Relaxed surfaces of LiCaAu5 (I-4m2)

Miller indices refer to the conventional cell with roughly a = 7.2 Å, c = 5.3 Å. A slab's termination, or an adsorbate's site, needn't be the most stable one. Unless it was free, the lattice is the bulk crystal's, which may come from another functional.

A (110) slab (10 Au, 2 Ca and 2 Li atoms), relaxed in RPBE with the first 7 atoms held:
14
Lattice="5.3646 0 0 2.6823 5.119 0 0 0 23.2282" pbc="T T F"
Au 1.341 2.559 6.391
Li 2.682 0 6.716
Au 0 0 6.871
Au 4.023 2.559 7.01
Au 4.023 0.53 9.349
Ca 1.341 2.559 9.349
Au 4.023 4.589 9.349
Au 4.023 2.559 11.372
Au 2.682 0 11.907
Li 0 0 11.96
Au 1.341 2.559 12.522
Ca 4.023 2.559 14.387
Au 1.314 0.496 14.538
Au 6.732 4.623 14.538

A (110) slab (10 Au, 2 Ca and 2 Li atoms), relaxed in RPBE with the first 7 atoms held:
14
Lattice="5.3646 0 0 2.6823 5.119 0 0 0 23.2282" pbc="T T F"
Au 1.311 0.515 6.222
Au 6.736 4.604 6.222
Ca 4.023 2.559 6.359
Au 1.341 2.559 8.29
Li 0 0 8.819
Au 2.682 0 8.819
Au 4.023 2.559 9.349
Au 3.998 0.594 11.417
Ca 1.341 2.559 11.408
Au 4.048 4.525 11.417
Au 4.023 2.559 13.751
Au 0 0 13.867
Li 2.682 0 14.043
Au 1.341 2.559 14.373

A (110) slab with O added as an adsorbate (10 Au, 2 Ca, 2 Li and 1 O atoms), relaxed in RPBE with the first 7 atoms held:
15
Lattice="5.3646 0 0 2.6823 5.119 0 0 0 23.2282" pbc="T T F"
Au 1.341 2.559 6.391
Li 2.682 0 6.716
Au 0 0 6.871
Au 4.023 2.559 7.01
Au 4.023 0.53 9.349
Ca 1.341 2.559 9.349
Au 4.023 4.589 9.349
Au 3.946 2.531 11.395
Au 5.42 5.006 11.897
Li 2.692 5.068 11.85
Au 6.631 2.434 12.488
Au 1.249 0.427 14.335
Au 6.573 4.506 14.421
Ca 3.863 2.438 14.586
O 2.907 4.064 15.622

A (110) slab with O added as an adsorbate (10 Au, 2 Ca, 2 Li and 1 O atoms), relaxed in RPBE with the first 7 atoms held:
15
Lattice="5.3646 0 0 2.6823 5.119 0 0 0 23.2282" pbc="T T F"
Au 1.341 2.559 6.391
Li 2.682 0 6.716
Au 0 0 6.871
Au 4.023 2.559 7.01
Au 4.023 0.53 9.349
Ca 1.341 2.559 9.349
Au 4.023 4.589 9.349
Au 4.025 2.556 11.455
Au 2.667 0.001 11.933
Li 5.35 0 12.009
Au 1.35 2.576 12.282
Au 1.271 0.583 14.401
Au 6.704 4.539 14.454
Ca 4.098 2.563 14.845
O 6.181 2.561 15.439

A (110) slab with CO added as an adsorbate (10 Au, 1 C, 2 Ca, 2 Li and 1 O atoms), relaxed in RPBE with the first 7 atoms held:
16
Lattice="5.3646 0 0 2.6823 5.119 0 0 0 23.2282" pbc="T T F"
Au 1.341 2.559 6.391
Li 2.682 0 6.716
Au 0 0 6.871
Au 4.023 2.559 7.01
Au 4.023 0.53 9.349
Ca 1.341 2.559 9.349
Au 4.023 4.589 9.349
Au 4.025 2.559 11.384
Au 2.683 0 11.906
Li 2.684 5.117 11.962
Au 1.342 2.559 12.512
Ca 4.025 2.563 14.432
Au 1.314 0.521 14.546
Au 6.729 4.606 14.542
C 4.039 3.102 17.071
O 4.041 3.403 18.173

A (110) slab with CO added as an adsorbate (10 Au, 1 C, 2 Ca, 2 Li and 1 O atoms), relaxed in RPBE with the first 7 atoms held:
16
Lattice="5.3646 0 0 2.6823 5.119 0 0 0 23.2282" pbc="T T F"
Au 1.341 2.559 6.391
Li 2.682 0 6.716
Au 0 0 6.871
Au 4.023 2.559 7.01
Au 4.023 0.53 9.349
Ca 1.341 2.559 9.349
Au 4.023 4.589 9.349
Au 4.025 2.558 11.349
Li 0.004 0 11.823
Au 5.368 5.115 12.003
Au 1.345 2.557 12.551
Ca 4.028 2.558 14.327
Au 1.389 0.608 14.589
Au 6.667 4.508 14.587
C 5.361 0.015 16.087
O 5.355 0.029 17.271

A (110) slab with H added as an adsorbate (10 Au, 2 Ca, 1 H and 2 Li atoms), relaxed in RPBE with the first 7 atoms held:
15
Lattice="5.3646 0 0 2.6823 5.119 0 0 0 23.2282" pbc="T T F"
Au 1.341 2.559 6.391
Li 2.682 0 6.716
Au 0 0 6.871
Au 4.023 2.559 7.01
Au 4.023 0.53 9.349
Ca 1.341 2.559 9.349
Au 4.023 4.589 9.349
Au 4.054 2.565 11.379
Li 5.369 0.02 11.832
Au 2.676 0.014 11.968
Au 1.388 2.596 12.553
Ca 4.091 2.606 14.355
Au 1.412 0.571 14.605
Au 6.732 4.626 14.557
H 5.305 0.303 15.602

A (110) slab with H added as an adsorbate (10 Au, 2 Ca, 1 H and 2 Li atoms), relaxed in RPBE with the first 7 atoms held:
15
Lattice="5.3646 0 0 2.6823 5.119 0 0 0 23.2282" pbc="T T F"
Au 1.311 0.515 6.222
Au 6.736 4.604 6.222
Ca 4.023 2.559 6.359
Au 1.341 2.559 8.29
Li 0 0 8.819
Au 2.682 0 8.819
Au 4.023 2.559 9.349
Au 3.986 0.56 11.386
Ca 6.694 2.596 11.442
Au 4.007 4.582 11.399
Au 3.96 2.502 13.494
Au 7.831 4.965 13.91
Li 5.175 5.073 14.071
Au 6.679 2.52 14.518
H 0.79 0.918 15.05
